Relaxed point defects in Cu2Ga2Al4TeS9 (P1)

Each is one defect in a periodic cell, named by the atoms that it adds and removes. Nearby atoms may have rearranged, and its site needn't be the most stable one. Unless it was free, the lattice is the bulk crystal's, which may come from another functional.

Al in place of one Cu atom (Al13Cu5Ga6S27Te3, charge +2), loosely relaxed in r2SCAN:
54
Lattice="0.1305 -8.6415 -4.9327 -0.0336 2.1955 -9.829 11.8851 -0.0358 0.0046" pbc="T T T"
S 4.355 -5.328 -13.805
S 7.789 -6.503 -13.281
Al 2.691 -4.34 -12.727
Al 9.427 -6.536 -11.807
S 6.507 -3.211 -11.765
Ga 1.267 -0.918 -11.385
S 9.99 -4.338 -11.315
S 1.931 -5.346 -10.872
Al 4.817 -2 -10.701
S 5.519 -6.4 -10.386
S 5.437 0.102 -10.369
Al 8.233 -3.3 -10.336
S 8.902 -7.549 -9.785
S 8.818 -1.098 -9.799
Cu 3.717 -5.366 -9.429
Te 0.586 -2.409 -9.397
Cu 3.646 1.147 -9.401
S 4.314 -3.205 -8.897
Al 7.038 -6.515 -8.785
Al 6.907 0.07 -8.704
S 7.752 -4.334 -8.386
Ga 10.674 -7.604 -8.236
Ga 10.635 -1.108 -8.184
S 11.267 -5.395 -7.838
Al 2.677 -2.187 -7.785
S 11.154 1.107 -7.813
S 3.163 -6.417 -7.403
S 3.061 0.07 -7.399
S 6.558 -7.546 -6.881
Al 9.493 -4.297 -6.883
S 6.433 -1.092 -6.871
Ga 1.323 -5.289 -6.486
Ga 1.224 1.2 -6.467
S 9.986 -2.202 -6.347
S 1.917 -3.204 -5.937
Al 4.951 -6.386 -5.827
Al 4.844 0.101 -5.822
Cu 8.324 -7.631 -5.436
S 5.5 -4.26 -5.418
Cu 8.191 -1.118 -5.401
S 8.877 -5.405 -4.913
Te 0.622 -6.762 -4.48
Cu 3.701 -3.189 -4.498
Te 0.539 -0.252 -4.469
S 4.286 -1.035 -3.974
Al 7.095 -4.259 -3.888
Ga 10.657 -5.374 -3.409
S 7.702 -2.18 -3.412
S 11.244 -3.222 -2.909
Al 2.636 -0.028 -2.893
S 3.138 -4.278 -2.485
Al 9.415 -2.123 -2.025
S 9.995 -0.065 -1.424
S 1.899 -1.034 -1.023

One Cu vacancy (Al24Cu11Ga12S54Te6, charge -1), relaxed in r2SCAN:
107
Lattice="-0.1317 8.6883 -9.8169 11.8192 4.3084 -4.9039 0.2286 -15.1344 -4.9449" pbc="T T T"
S 11.209 -3.182 -17.651
Al 9.374 -2.096 -16.702
S 9.965 -0.001 -16.188
Al 4.962 -4.149 -15.638
Cu 8.265 -5.411 -15.246
S 5.407 -2.056 -15.217
Cu 8.161 1.073 -15.227
S 8.832 -3.19 -14.705
S 8.741 3.301 -14.698
Te 0.609 -4.512 -14.305
S 4.192 1.135 -13.852
S 4.33 -5.336 -13.829
Al 6.962 -2.097 -13.677
Al 6.917 4.402 -13.643
S 7.78 -6.487 -13.261
S 7.679 -0.009 -13.251
Ga 10.576 -3.24 -13.162
S 7.589 6.497 -13.233
Ga 10.478 3.25 -13.142
Ga 10.38 9.756 -13.123
S 11.279 -7.535 -12.74
Al 2.716 -4.288 -12.729
S 11.182 -1.043 -12.728
Al 2.641 2.17 -12.741
S 11.084 5.449 -12.714
S 3.193 -8.561 -12.322
S 3.121 -2.069 -12.321
S 2.993 4.431 -12.294
Al 9.452 -6.441 -11.806
S 6.479 -3.217 -11.79
Al 9.346 0.049 -11.804
S 6.378 3.269 -11.785
Al 9.256 6.544 -11.779
S 6.274 9.754 -11.774
Ga 1.332 -7.423 -11.416
Ga 1.296 -0.954 -11.422
Ga 1.141 5.561 -11.392
S 10.036 -4.347 -11.284
S 9.939 2.143 -11.266
S 9.84 8.638 -11.253
S 1.969 -5.344 -10.889
S 1.868 1.149 -10.886
S 1.768 7.644 -10.855
Al 4.873 -2.049 -10.756
Al 4.998 -8.526 -10.743
Al 4.804 4.457 -10.731
Cu 8.334 -9.757 -10.33
S 5.535 -6.403 -10.348
Cu 8.236 -3.269 -10.324
S 5.428 0.076 -10.338
Cu 8.137 3.222 -10.311
S 5.337 6.58 -10.325
S 8.9 -7.53 -9.8
S 8.803 -1.042 -9.794
S 8.706 5.448 -9.777
Te 0.677 -8.87 -9.396
Cu 3.73 -5.353 -9.41
Te 0.572 -2.374 -9.387
Cu 3.631 1.134 -9.411
Te 0.466 4.113 -9.369
Cu 3.538 7.634 -9.388
S 4.396 -9.676 -8.918
S 4.313 -3.186 -8.892
S 4.202 3.308 -8.896
Al 7.079 -6.43 -8.73
Al 6.98 0.052 -8.738
Al 6.887 6.554 -8.717
S 7.847 -10.833 -8.351
S 7.766 -4.339 -8.338
S 7.652 2.148 -8.327
Ga 10.646 -7.579 -8.245
Ga 10.541 -1.092 -8.238
Ga 10.443 5.411 -8.215
Al 2.763 -8.683 -7.786
S 11.268 -5.39 -7.807
Al 2.67 -2.18 -7.81
S 11.15 1.106 -7.803
Al 2.571 4.327 -7.798
S 3.261 -12.901 -7.401
S 3.16 -6.417 -7.405
S 3.06 0.076 -7.39
S 6.53 -7.553 -6.878
Al 9.437 -4.298 -6.885
S 6.447 -1.072 -6.873
Al 9.319 2.198 -6.87
S 6.345 5.422 -6.862
Ga 1.412 -11.723 -6.502
Ga 1.306 -5.298 -6.498
Ga 1.204 1.209 -6.482
S 10.005 -2.197 -6.357
S 9.901 4.293 -6.345
S 2.071 -9.699 -5.955
S 1.932 -3.209 -5.959
S 1.838 3.292 -5.948
Al 4.95 -6.379 -5.789
Al 4.87 0.114 -5.819
S 5.511 -4.243 -5.439
Cu 8.206 -1.119 -5.398
S 5.402 2.236 -5.416
S 8.773 1.106 -4.865
Te 0.633 -6.72 -4.46
Cu 3.707 -3.209 -4.494
Te 0.532 -0.229 -4.452
Cu 3.602 3.285 -4.469
S 4.263 -1.032 -3.987
Al 6.948 2.207 -3.8
Al 2.64 -0.001 -2.884
